Relaxed structures from a DFT study of an O vacancy holding one H in amorphous In-Si oxide (In:Si = 5:1)

They can include metastable forms and reference structures, such as a clean host or a free molecule. Learned potentials proposed many of the starting structures, and made any amorphous part.

A periodic cell (HIn50O94Si10, charge +1), relaxed in r2SCAN:
155
Lattice="12.5959 0 0 0 12.5959 0 0 0 12.5959" pbc="T T T"
In 7.668 2.781 0.048
In 6.404 6.373 0.062
O 1.113 6.768 0.081
O 8.186 7.423 0.071
In 9.469 0.176 0.234
O 2.644 9.206 0.243
In 7.974 9.612 0.235
Si 12.475 1.434 0.593
O 4.496 7.093 0.565
O 10.042 9.2 0.599
O 2.538 4.076 0.692
O 9.192 4.058 0.751
O 0.058 10.064 0.899
In 10.251 6.998 0.966
In 4.564 9.343 1.033
O 11.005 1.143 1.208
O 4.707 11.552 1.23
O 11.729 4.906 1.376
In 1.185 8.331 1.582
O 8.093 1.616 1.721
In 4.34 3.216 1.726
O 2.166 12.057 1.74
In 1.153 5.138 1.766
O 0.821 1.89 1.855
O 9.626 11.602 2.205
Si 3.7 12.371 2.217
O 6.505 6.187 2.314
O 11.805 7.77 2.279
O 7.32 9.423 2.3
In 11.039 9.915 2.399
O 4.056 1.298 2.601
In 10.242 4.173 2.646
O 9.48 6.266 2.741
In 4.377 6.595 2.748
O 2.22 6.696 2.715
O 4.447 8.707 2.953
In 7.873 7.654 3.24
Si 7.84 2.012 3.255
Si 0.472 2.366 3.356
In 7.977 11.129 3.398
O 1.414 9.273 3.464
In 10.593 0.362 3.648
O 11.447 2.349 3.562
O 4.511 4.624 3.562
In 1.388 11.298 3.646
O 11.972 11.431 3.564
O 6.322 2.404 3.651
O 1.054 3.84 3.701
O 3.543 11.665 3.711
O 8.597 3.431 3.79
O 9.758 8.813 3.843
O 6.133 11.836 3.841
In 6.692 4.667 4
O 8.502 0.843 4.132
In 11.049 6.943 4.104
O 1.171 1.197 4.324
In 4.942 10.179 4.303
O 10.976 4.805 4.636
In 5.217 0.879 4.72
In 2.133 7.803 4.69
O 7.559 6.424 4.88
O 0.381 6.709 5.069
O 4.031 6.942 5.066
O 9.061 11.231 5.182
O 6.453 9.324 5.367
Si 2.079 0.96 5.666
O 10.573 0.984 5.733
O 3.526 1.668 5.707
In 0.39 4.646 5.702
In 4.116 4.938 5.735
O 3.347 9.592 5.705
In 10.003 3.249 5.774
O 2.016 11.899 5.796
O 6.018 4.19 5.946
In 9.973 9.553 5.864
O 10.581 7.474 6.135
O 12.077 9.882 6.17
In 8.533 0.26 6.413
O 6.432 1.003 6.466
O 4.57 11.703 6.495
O 2.363 4.31 6.588
In 8.672 6.738 6.579
Si 3.146 10.96 6.629
O 11.845 3.229 6.841
Si 6.919 9.541 6.89
O 1.35 1.514 6.981
In 12.522 7.608 7.049
In 4.146 7.982 6.996
O 8.284 8.684 7.019
O 9.146 4.813 7.06
O 2.084 7.564 7.075
O 8.715 2.325 7.157
In 11.892 1.058 7.287
In 6.67 2.919 7.435
O 7.313 11.012 7.469
Si 11.895 10.322 7.74
O 0.094 5.653 7.8
O 4.298 6.067 7.806
O 5.776 8.896 7.899
In 2.929 2.58 7.959
O 10.308 10.092 8.002
O 2.764 10.618 8.111
O 12.34 11.81 8.184
In 5.752 12.372 8.176
O 9.293 0.031 8.415
In 2.202 5.779 8.509
O 0.104 9.13 8.493
O 4.8 3.461 8.625
Si 8.827 4.891 8.674
In 12.084 3.84 8.88
O 7.28 4.46 8.935
O 8.989 6.493 8.87
O 4.029 0.879 9.044
O 6.911 1.556 9.147
O 11.43 1.749 9.233
O 1.667 3.709 9.158
In 9.148 1.833 9.387
In 8.928 10.895 9.374
O 9.869 3.97 9.521
In 5.36 5.45 9.506
In 1.94 9.36 9.489
O 1.539 0.814 9.759
O 1.49 7.276 9.945
O 6.012 11.287 9.937
O 3.795 8.586 10.141
In 5.833 9.125 10.108
In 12.314 0.023 10.251
In 5.358 2.327 10.333
Si 2.992 0.706 10.366
O 8.111 9.351 10.442
O 3.424 5.363 10.529
O 6.31 6.987 10.561
O 11.023 8.339 10.57
In 9.059 7.487 10.65
O 12.496 4.731 10.751
O 0.728 10.574 10.754
In 12.351 6.784 10.975
O 10.47 11.663 11.032
O 3.336 2.151 11.127
In 1.905 3.75 11.303
O 3.415 12.071 11.334
O 9.212 1.909 11.489
In 3.016 7.185 11.58
O 10.398 6.088 11.713
In 11.485 9.948 11.74
O 6.216 4.316 11.772
In 5.77 11.969 11.94
O 6.057 1.485 12.069
O 12.491 2.651 12.119
In 10.857 3.996 12.053
O 5.928 9.678 12.18
O 0.37 0.162 12.322
H 5.481 4.054 12.389
In 1.789 11.158 12.496
O 7.807 11.652 12.495

A periodic cell (HIn50O94Si10, charge +1), relaxed in HSE06:
155
Lattice="12.5959 0 0 0 12.5959 0 0 0 12.5959" pbc="T T T"
In 7.695 2.767 0.034
O 8.19 7.422 0.034
In 6.397 6.39 0.051
O 1.134 6.799 0.069
In 9.477 0.154 0.202
In 7.969 9.6 0.248
O 2.627 9.238 0.282
Si 12.468 1.434 0.582
O 4.49 7.097 0.565
O 10.039 9.215 0.602
O 9.266 3.995 0.742
O 2.514 4.075 0.668
O 0.046 10.071 0.904
In 10.258 7.056 0.977
In 4.544 9.348 1.022
O 11.008 1.106 1.194
O 4.706 11.549 1.218
O 11.769 4.916 1.423
In 1.181 8.342 1.583
O 8.061 1.633 1.723
In 4.369 3.195 1.687
O 2.173 12.059 1.743
O 0.813 1.893 1.843
In 1.187 5.14 1.774
O 9.643 11.605 2.225
Si 3.708 12.362 2.217
O 6.516 6.198 2.303
O 11.809 7.792 2.287
O 7.384 9.416 2.326
In 11.04 9.928 2.41
O 4.082 1.279 2.603
In 10.248 4.186 2.651
O 9.501 6.279 2.722
In 4.39 6.601 2.739
O 2.23 6.702 2.707
O 4.509 8.702 2.933
In 7.882 7.635 3.235
Si 7.848 2.022 3.258
Si 0.481 2.371 3.344
In 7.987 11.155 3.387
O 11.457 2.352 3.546
O 1.438 9.267 3.464
In 10.622 0.383 3.622
O 4.537 4.656 3.582
In 1.398 11.286 3.634
O 11.987 11.441 3.56
O 6.342 2.394 3.702
O 1.052 3.844 3.701
O 3.549 11.636 3.696
O 8.595 3.446 3.776
O 9.783 8.806 3.857
O 6.138 11.809 3.862
In 6.684 4.662 4.011
O 8.536 0.849 4.113
In 11.05 6.951 4.104
O 1.184 1.211 4.312
In 4.942 10.163 4.302
O 10.964 4.803 4.641
In 5.234 0.864 4.721
In 2.117 7.786 4.687
O 7.591 6.406 4.866
O 0.367 6.698 5.061
O 4.009 6.943 5.058
O 8.979 11.204 5.218
O 6.345 9.264 5.452
Si 2.097 0.962 5.646
O 10.585 0.984 5.727
O 3.544 1.656 5.689
In 0.391 4.644 5.7
In 4.111 4.942 5.722
O 3.348 9.601 5.703
In 10.009 3.264 5.791
O 2.025 11.904 5.777
In 9.946 9.55 5.869
O 6.007 4.2 5.962
O 10.579 7.473 6.138
O 12.038 9.889 6.162
In 8.545 0.28 6.396
O 6.447 0.98 6.466
O 4.559 11.708 6.531
O 2.367 4.306 6.571
In 8.681 6.727 6.574
Si 3.141 10.962 6.628
O 11.85 3.237 6.842
Si 6.88 9.494 6.943
O 1.365 1.517 6.959
O 2.075 7.56 7.031
In 12.519 7.604 7.041
In 4.145 7.982 6.955
O 8.26 8.653 7.014
O 8.71 2.335 7.136
O 9.144 4.825 7.08
In 11.914 1.063 7.268
In 6.662 2.911 7.424
O 7.28 10.952 7.537
Si 11.876 10.319 7.73
O 0.095 5.652 7.787
O 4.266 6.08 7.801
In 2.918 2.586 7.961
O 5.753 8.834 7.957
O 10.294 10.073 8.005
O 2.727 10.603 8.093
O 12.303 11.809 8.175
In 5.756 12.364 8.189
O 9.239 0.023 8.406
In 2.188 5.786 8.483
O 0.102 9.131 8.466
O 4.787 3.459 8.633
Si 8.809 4.889 8.689
In 12.074 3.839 8.885
O 7.257 4.467 8.918
O 8.977 6.482 8.914
O 4.018 0.88 9.04
O 6.891 1.561 9.119
O 1.659 3.722 9.144
O 11.424 1.742 9.204
In 8.893 10.874 9.331
In 9.142 1.822 9.375
O 9.846 3.949 9.514
In 5.338 5.454 9.48
In 1.923 9.375 9.495
O 1.529 0.81 9.736
O 1.501 7.279 9.917
O 5.982 11.289 9.966
In 5.803 9.126 10.138
In 12.311 0.024 10.238
O 3.755 8.652 10.221
In 5.344 2.301 10.314
Si 2.975 0.71 10.356
O 8.118 9.35 10.443
O 3.417 5.372 10.522
O 6.212 6.984 10.574
O 11.063 8.35 10.59
O 12.505 4.748 10.738
In 9.115 7.517 10.654
O 0.723 10.578 10.761
In 12.388 6.801 10.977
O 10.479 11.663 11.031
O 3.322 2.159 11.099
In 1.937 3.779 11.281
O 3.387 12.09 11.336
O 9.133 1.811 11.457
In 3.027 7.186 11.573
In 11.487 9.969 11.749
O 6.297 4.33 11.835
O 10.45 6.13 11.757
O 6.059 1.486 12.038
In 5.793 11.978 11.957
O 12.472 2.653 12.115
In 10.945 4.073 12.12
O 5.938 9.663 12.203
O 0.378 0.178 12.301
H 5.558 4.05 12.427
In 1.785 11.174 12.497
O 7.803 11.636 12.556

A periodic cell (HIn50O94Si10, charge +1), relaxed in r2SCAN:
155
Lattice="12.5959 0 0 0 12.5959 0 0 0 12.5959" pbc="T T T"
In 6.365 6.16 0.038
In 7.688 2.925 0.109
O 1.096 6.777 0.096
O 8.141 7.324 0.087
O 2.64 9.172 0.204
In 7.955 9.525 0.229
In 9.376 0.199 0.308
H 5.302 1.397 0.344
Si 12.465 1.426 0.594
O 4.497 7.036 0.564
O 10.028 9.169 0.615
O 2.536 4.132 0.686
O 9.278 4.077 0.803
O 0.057 10.057 0.892
In 10.227 6.99 1.008
In 4.568 9.25 0.988
O 10.963 1.218 1.131
O 4.776 11.416 1.23
O 11.74 4.914 1.456
In 1.186 8.348 1.591
O 4.152 1.355 1.704
O 8.006 1.625 1.723
In 4.329 3.448 1.664
O 2.247 11.95 1.732
In 1.154 5.164 1.8
O 0.798 1.842 1.883
Si 3.787 12.439 2.039
O 9.614 11.615 2.229
O 11.798 7.803 2.326
O 7.275 9.368 2.28
O 6.481 6.154 2.35
In 11.048 9.935 2.398
In 10.228 4.138 2.712
O 2.211 6.726 2.73
O 9.478 6.265 2.793
In 4.375 6.614 2.779
O 4.394 8.731 2.938
Si 7.753 1.983 3.278
In 7.834 7.618 3.26
Si 0.429 2.353 3.367
O 1.478 9.346 3.455
In 8.044 10.959 3.456
O 12.002 11.462 3.537
O 11.407 2.304 3.586
O 4.469 4.622 3.576
In 1.432 11.379 3.613
O 6.212 2.275 3.685
O 1.012 3.831 3.705
O 3.724 12.092 3.669
In 10.543 0.3 3.793
O 8.474 3.448 3.754
O 9.683 8.883 3.842
O 6.266 11.813 3.9
In 6.661 4.655 4.027
In 11.037 6.936 4.122
O 8.504 0.903 4.194
In 4.959 10.242 4.185
O 1.168 1.211 4.336
O 10.95 4.774 4.675
In 2.115 7.837 4.691
In 5.259 0.764 4.886
O 7.527 6.42 4.922
O 0.369 6.706 5.066
O 4.014 6.939 5.052
O 9.211 11.311 5.17
O 6.468 9.339 5.283
O 3.421 9.653 5.625
Si 2.106 0.984 5.659
O 3.536 1.723 5.697
In 0.381 4.648 5.719
O 2.064 11.911 5.728
O 10.57 1.011 5.832
In 9.998 3.228 5.842
In 4.097 4.933 5.753
In 9.987 9.569 5.884
O 5.99 4.166 5.96
O 10.576 7.49 6.129
O 12.089 9.891 6.191
In 8.528 0.251 6.478
O 4.575 11.78 6.506
O 6.458 1.028 6.584
O 2.341 4.319 6.609
In 8.662 6.757 6.597
Si 3.181 10.979 6.59
Si 6.912 9.573 6.817
O 11.865 3.231 6.883
O 1.384 1.479 7.002
O 2.078 7.622 7.024
In 4.145 8.001 6.952
O 8.284 8.723 6.979
O 9.197 4.835 7.061
In 12.52 7.621 7.051
O 8.701 2.336 7.242
In 11.934 1.079 7.343
O 7.271 11.061 7.347
In 6.647 2.942 7.502
O 0.093 5.672 7.814
O 4.27 6.093 7.794
O 5.786 8.901 7.831
Si 11.903 10.334 7.761
In 2.946 2.573 7.982
O 10.31 10.135 8.017
O 2.772 10.582 8.049
O 12.365 11.816 8.211
In 5.768 12.41 8.246
O 9.172 0.025 8.508
In 2.195 5.772 8.509
O 0.097 9.13 8.512
O 4.786 3.483 8.642
Si 8.844 4.901 8.667
In 12.067 3.852 8.915
O 7.281 4.514 8.877
O 9.016 6.504 8.868
O 4.011 0.872 9.028
O 1.652 3.694 9.163
O 6.847 1.622 9.306
O 11.413 1.742 9.282
In 9.109 1.846 9.45
O 9.86 3.978 9.541
In 5.35 5.46 9.479
In 1.958 9.354 9.467
In 8.991 10.881 9.492
O 1.554 0.841 9.847
O 1.492 7.278 9.936
O 6.034 11.198 9.89
O 3.806 8.56 10.108
In 5.864 9.034 10.05
In 12.324 0.021 10.284
Si 3.04 0.722 10.378
O 8.116 9.291 10.437
In 5.393 2.542 10.499
O 3.407 5.355 10.516
O 6.315 6.94 10.556
O 10.999 8.338 10.567
In 9.048 7.428 10.688
O 0.739 10.562 10.744
O 12.513 4.75 10.77
In 12.354 6.811 10.978
O 10.485 11.646 11.04
O 3.394 2.168 11.144
In 1.911 3.74 11.298
O 3.455 12.071 11.341
O 9.07 1.87 11.537
In 3.009 7.17 11.575
O 6.264 4.16 11.738
In 11.48 9.932 11.747
O 10.434 6.095 11.758
In 5.762 11.778 11.88
O 12.568 2.661 12.133
In 10.955 4.035 12.143
O 5.926 9.582 12.127
O 5.957 1.308 12.2
O 0.367 0.137 12.356
O 7.823 11.567 12.417
In 1.796 11.133 12.47

A periodic cell (HIn50O94Si10, charge +1), relaxed in HSE06:
155
Lattice="12.5959 0 0 0 12.5959 0 0 0 12.5959" pbc="T T T"
In 6.347 6.164 0.014
O 8.138 7.319 0.047
In 7.696 2.954 0.115
O 1.117 6.791 0.087
O 2.617 9.191 0.232
In 7.951 9.515 0.234
In 9.333 0.235 0.346
H 5.267 1.384 0.321
Si 12.474 1.442 0.568
O 4.492 7.043 0.555
O 10.022 9.185 0.623
O 2.558 4.133 0.68
O 9.342 4.032 0.795
O 0.046 10.059 0.904
O 10.957 1.258 1.045
In 10.219 7.043 1.026
In 4.542 9.258 0.965
O 4.767 11.416 1.214
O 11.79 4.891 1.518
In 4.411 3.452 1.619
In 1.178 8.344 1.592
O 4.139 1.353 1.703
O 7.985 1.63 1.717
O 2.247 11.941 1.744
In 1.2 5.134 1.822
O 0.784 1.836 1.876
Si 3.788 12.439 2.037
O 11.796 7.817 2.334
O 7.35 9.369 2.301
O 9.64 11.643 2.254
O 6.491 6.187 2.353
In 11.048 9.945 2.409
In 10.229 4.135 2.725
O 2.218 6.721 2.724
O 9.495 6.274 2.786
In 4.386 6.621 2.764
O 4.452 8.728 2.908
Si 7.747 1.988 3.276
In 7.841 7.616 3.277
Si 0.422 2.334 3.363
In 8.059 10.991 3.443
O 1.506 9.329 3.453
O 11.404 2.269 3.579
O 4.489 4.649 3.578
In 1.438 11.357 3.61
O 12.012 11.454 3.55
O 6.211 2.238 3.706
O 8.435 3.472 3.701
O 0.997 3.809 3.72
O 3.746 12.073 3.66
In 10.556 0.282 3.859
O 9.716 8.877 3.86
O 6.28 11.779 3.936
In 6.654 4.669 4.024
In 11.035 6.936 4.124
O 8.528 0.93 4.191
In 4.965 10.223 4.181
O 1.172 1.199 4.327
O 10.928 4.747 4.686
In 2.098 7.808 4.686
In 5.264 0.741 4.892
O 7.564 6.409 4.922
O 3.999 6.936 5.041
O 0.352 6.678 5.053
O 9.202 11.319 5.179
O 6.405 9.282 5.321
Si 2.119 0.977 5.64
O 3.435 9.66 5.616
O 3.543 1.71 5.674
In 0.383 4.636 5.723
In 4.086 4.93 5.729
O 2.069 11.905 5.711
O 10.572 1.015 5.874
In 10.008 3.233 5.889
In 9.975 9.57 5.889
O 5.974 4.173 5.954
O 10.581 7.49 6.132
O 12.067 9.892 6.184
In 8.514 0.253 6.49
O 4.56 11.792 6.529
O 6.458 1.018 6.588
O 2.348 4.312 6.597
In 8.675 6.759 6.604
Si 3.181 10.976 6.583
Si 6.884 9.55 6.833
O 11.875 3.237 6.902
In 4.142 7.999 6.914
O 1.397 1.477 6.982
O 2.068 7.622 6.963
In 12.524 7.612 7.044
O 8.271 8.716 6.969
O 9.209 4.854 7.08
O 8.684 2.345 7.236
O 7.232 11.042 7.339
In 11.962 1.084 7.352
In 6.627 2.941 7.488
O 0.103 5.67 7.805
O 4.235 6.11 7.794
Si 11.901 10.329 7.751
O 5.771 8.867 7.855
In 2.935 2.571 7.992
O 10.311 10.13 8.015
O 2.749 10.551 8.024
O 12.351 11.811 8.205
In 5.766 12.406 8.256
O 9.103 0.017 8.523
In 2.186 5.767 8.499
O 0.103 9.127 8.49
O 4.771 3.484 8.643
Si 8.826 4.899 8.677
O 7.256 4.534 8.835
In 12.058 3.849 8.931
O 9.005 6.495 8.909
O 3.995 0.867 9.012
O 1.644 3.699 9.162
O 6.818 1.635 9.28
O 11.406 1.732 9.276
In 9.083 1.839 9.454
O 9.831 3.957 9.534
In 5.329 5.461 9.456
In 1.948 9.369 9.477
In 9.036 10.872 9.508
O 1.549 0.841 9.831
O 1.5 7.282 9.911
O 5.997 11.194 9.904
In 5.841 9.038 10.065
O 3.776 8.617 10.178
In 12.33 0.013 10.276
Si 3.034 0.725 10.365
O 8.132 9.295 10.441
In 5.402 2.548 10.498
O 3.393 5.362 10.509
O 6.223 6.946 10.558
O 11.037 8.348 10.593
In 9.104 7.453 10.697
O 12.508 4.771 10.757
O 0.741 10.56 10.757
In 12.388 6.826 10.988
O 10.506 11.626 11.009
O 3.396 2.18 11.109
In 1.939 3.753 11.295
O 3.43 12.085 11.34
O 8.95 1.803 11.519
In 3.015 7.171 11.566
O 6.321 4.173 11.679
O 10.487 6.133 11.814
In 11.488 9.949 11.766
In 5.781 11.778 11.889
O 0.025 2.69 12.129
O 5.934 9.581 12.142
O 5.923 1.295 12.183
In 11.046 4.095 12.215
O 0.374 0.149 12.338
In 1.798 11.149 12.475
O 7.827 11.553 12.461

A periodic cell (HIn50O94Si10, charge +1), relaxed in r2SCAN:
155
Lattice="12.5959 0 0 0 12.5959 0 0 0 12.5959" pbc="T T T"
In 6.416 6.198 0.003
In 7.613 2.882 0.051
O 1.054 6.801 0.054
O 8.145 7.407 0.147
In 9.414 0.231 0.269
O 2.217 4.238 0.27
O 2.617 9.236 0.275
In 7.971 9.612 0.261
H 3.109 3.904 0.471
O 4.511 7.01 0.517
O 10.031 9.195 0.615
Si 12.389 1.4 0.671
O 9.14 4.111 0.808
In 10.241 6.978 0.922
O 0.035 10.064 0.896
In 4.544 9.279 0.994
O 10.933 1.164 1.332
O 11.692 4.863 1.294
O 4.696 11.518 1.255
In 1.17 8.343 1.556
O 8.073 1.653 1.713
In 1.061 5.217 1.719
O 2.151 12.097 1.783
O 0.787 1.938 1.858
In 4.835 2.973 2.005
O 11.815 7.715 2.238
O 9.637 11.608 2.214
O 6.54 6.141 2.307
Si 3.697 12.283 2.281
O 7.307 9.441 2.354
In 11.044 9.918 2.388
In 10.248 4.198 2.643
O 2.243 6.665 2.645
O 9.511 6.279 2.736
In 4.402 6.514 2.703
O 4.104 1.155 2.814
O 4.448 8.629 2.908
In 7.916 7.639 3.154
Si 7.85 2.011 3.258
Si 0.478 2.427 3.37
In 7.995 11.169 3.387
O 1.348 9.236 3.463
In 10.62 0.399 3.626
O 11.454 2.402 3.61
O 1.058 3.917 3.64
O 4.622 4.609 3.628
O 11.973 11.448 3.561
O 6.312 2.338 3.655
In 1.376 11.256 3.693
O 3.521 11.469 3.702
O 8.595 3.43 3.809
O 9.808 8.841 3.842
O 6.143 11.748 3.954
O 8.516 0.835 4.12
In 6.79 4.746 4.055
In 11.077 6.981 4.101
In 4.97 10.067 4.263
O 1.175 1.293 4.364
O 11 4.849 4.613
In 2.177 7.797 4.642
In 5.201 0.772 4.842
O 7.629 6.509 4.876
O 4.038 6.936 4.987
O 0.422 6.75 5.06
O 8.96 11.207 5.234
O 6.138 9.143 5.639
O 10.572 0.95 5.738
Si 2.066 1.001 5.705
In 10.023 3.258 5.745
In 0.434 4.695 5.683
O 3.317 9.617 5.703
O 3.522 1.697 5.757
In 4.203 4.96 5.754
O 2.011 11.936 5.776
O 6.108 4.183 5.941
In 10.023 9.611 5.866
O 10.652 7.552 6.139
O 12.118 9.988 6.195
In 8.529 0.265 6.446
O 6.441 1.001 6.54
O 4.538 11.76 6.539
O 2.413 4.35 6.559
In 8.749 6.806 6.575
Si 3.128 10.981 6.633
O 11.879 3.228 6.767
In 4.283 8.025 6.873
O 9.269 4.866 7.011
In 0.015 7.653 7.046
O 8.296 8.746 6.987
Si 6.882 9.529 7.025
O 1.36 1.501 7.054
O 8.73 2.351 7.149
O 2.178 7.576 7.116
In 11.889 1.07 7.293
In 6.67 2.928 7.473
O 7.247 11.024 7.539
O 0.127 5.682 7.744
O 4.459 6.112 7.667
Si 11.924 10.372 7.775
In 2.995 2.635 7.926
O 10.33 10.161 8.014
O 5.82 8.842 8.089
O 2.71 10.647 8.109
O 12.378 11.854 8.255
In 5.705 12.439 8.273
O 9.246 0.063 8.455
In 2.308 5.818 8.496
O 0.11 9.155 8.513
O 4.832 3.487 8.605
Si 8.873 4.941 8.605
In 12.036 3.911 8.765
O 7.313 4.563 8.79
O 9.067 6.537 8.828
O 3.883 0.884 9.015
O 1.648 3.752 9.074
O 11.424 1.784 9.225
O 6.882 1.663 9.255
In 9.118 1.874 9.406
In 5.496 5.573 9.416
In 8.944 10.914 9.407
O 9.851 3.988 9.486
In 1.955 9.36 9.513
O 1.451 7.261 9.944
O 5.96 11.333 10.002
O 1.472 1.112 10.133
In 5.815 9.161 10.188
In 12.282 0.055 10.301
O 3.589 5.52 10.302
O 3.767 8.648 10.282
Si 3.031 0.806 10.435
In 5.415 2.635 10.51
O 6.49 7.05 10.548
O 8.127 9.405 10.504
O 10.973 8.314 10.61
O 12.374 4.645 10.706
In 8.937 7.469 10.659
O 0.724 10.626 10.762
In 12.3 6.732 10.938
In 1.51 3.29 11.11
O 10.444 11.69 11.06
O 3.425 2.249 11.168
O 3.385 12.141 11.381
O 9.254 2.018 11.527
O 6.384 4.305 11.609
In 2.987 7.098 11.553
O 10.321 6.054 11.667
In 11.468 9.944 11.731
In 10.694 3.946 11.975
In 5.759 12.017 11.988
O 6.06 1.495 12.134
O 12.321 2.553 12.126
O 5.942 9.707 12.224
O 0.253 0.107 12.431
In 1.772 11.186 12.53
O 7.788 11.668 12.568

A periodic cell (HIn50O94Si10, charge +1), relaxed in HSE06:
155
Lattice="12.5959 0 0 0 12.5959 0 0 0 12.5959" pbc="T T T"
In 7.632 2.874 0.05
O 1.087 6.811 0.048
O 8.153 7.404 0.101
In 9.412 0.231 0.262
O 2.203 4.216 0.26
O 2.609 9.27 0.318
In 7.973 9.605 0.262
H 3.091 3.886 0.459
O 4.504 7.007 0.505
O 10.031 9.207 0.616
Si 12.388 1.396 0.665
O 9.183 4.072 0.811
In 10.245 7.022 0.928
O 0.027 10.064 0.902
In 4.536 9.284 0.98
O 4.704 11.517 1.237
O 10.936 1.142 1.315
O 11.723 4.847 1.325
In 1.167 8.346 1.558
O 8.055 1.662 1.72
In 1.085 5.214 1.715
O 2.164 12.103 1.781
O 0.779 1.936 1.854
In 4.827 2.954 2.013
O 11.82 7.722 2.238
O 9.638 11.616 2.241
O 6.548 6.14 2.295
Si 3.711 12.263 2.28
O 7.385 9.434 2.362
In 11.038 9.933 2.392
O 2.25 6.661 2.639
In 10.25 4.213 2.651
O 9.524 6.297 2.721
In 4.412 6.521 2.692
O 4.13 1.118 2.839
O 4.549 8.618 2.883
In 7.911 7.62 3.147
Si 7.85 2.019 3.264
Si 0.474 2.427 3.365
In 8 11.173 3.404
O 1.374 9.221 3.465
O 11.991 11.46 3.542
In 10.631 0.401 3.635
O 11.454 2.392 3.6
O 1.044 3.916 3.641
O 4.638 4.637 3.638
O 6.317 2.327 3.68
In 1.386 11.239 3.672
O 3.521 11.413 3.671
O 8.584 3.444 3.8
O 9.843 8.844 3.857
O 6.144 11.721 3.97
O 8.532 0.848 4.119
In 6.782 4.745 4.064
In 11.076 6.991 4.1
In 4.968 10.047 4.273
O 1.185 1.308 4.359
O 10.98 4.849 4.616
In 2.153 7.771 4.65
In 5.221 0.759 4.852
O 7.65 6.499 4.866
O 4.016 6.943 4.978
O 0.402 6.734 5.061
O 8.933 11.208 5.261
Si 2.081 1.003 5.689
O 10.578 0.955 5.749
In 0.432 4.687 5.682
In 4.195 4.97 5.745
O 6.095 9.126 5.679
O 3.317 9.619 5.707
O 3.537 1.687 5.752
In 10.017 3.274 5.761
O 2.026 11.94 5.751
O 6.091 4.185 5.947
In 10.006 9.614 5.871
O 10.65 7.556 6.145
O 12.08 10.017 6.184
In 8.537 0.283 6.45
O 2.414 4.346 6.547
O 6.449 0.988 6.554
In 8.754 6.807 6.571
Si 3.126 10.982 6.628
O 4.533 11.761 6.557
O 11.874 3.241 6.768
In 4.271 8.028 6.856
O 1.369 1.502 7.035
O 9.25 4.882 7.024
O 8.276 8.731 6.976
O 8.721 2.364 7.136
In 0.004 7.638 7.053
O 2.16 7.56 7.082
Si 6.859 9.506 7.055
In 11.908 1.08 7.283
In 6.659 2.928 7.472
O 4.435 6.12 7.647
O 7.222 10.991 7.578
O 0.126 5.674 7.743
Si 11.909 10.377 7.764
In 2.992 2.638 7.927
O 10.322 10.154 8.022
O 5.802 8.807 8.112
O 2.683 10.635 8.09
O 12.353 11.858 8.252
In 5.705 12.434 8.285
O 9.192 0.066 8.468
In 2.292 5.819 8.482
O 0.111 9.16 8.482
O 4.825 3.487 8.611
Si 8.853 4.944 8.616
In 12.026 3.909 8.768
O 7.292 4.573 8.789
O 9.052 6.533 8.857
O 3.869 0.882 9.003
O 1.641 3.75 9.067
O 6.873 1.682 9.247
O 11.422 1.779 9.205
In 9.108 1.875 9.411
In 5.473 5.59 9.38
In 8.948 10.908 9.404
O 9.834 3.98 9.475
In 1.938 9.376 9.515
O 1.449 7.27 9.927
O 5.926 11.329 10.018
O 1.469 1.124 10.136
In 5.794 9.16 10.201
In 12.286 0.056 10.292
O 3.575 5.542 10.269
O 3.735 8.692 10.323
Si 3.032 0.816 10.428
In 5.427 2.652 10.517
O 6.416 7.047 10.547
O 8.142 9.401 10.499
O 11.015 8.315 10.639
O 12.372 4.645 10.698
In 8.998 7.494 10.664
O 0.725 10.63 10.768
In 12.333 6.729 10.956
O 3.433 2.262 11.143
In 1.508 3.278 11.096
O 10.46 11.684 11.052
O 3.368 12.159 11.38
O 9.233 1.983 11.521
In 2.998 7.1 11.533
O 6.4 4.293 11.65
O 10.367 6.074 11.704
In 11.476 9.959 11.74
In 10.743 3.976 12.024
In 5.781 12.025 11.991
O 6.079 1.49 12.11
O 12.325 2.555 12.125
O 5.954 9.694 12.232
O 0.26 0.113 12.417
In 1.776 11.201 12.529
In 6.408 6.211 12.573
O 7.803 11.656 12.571
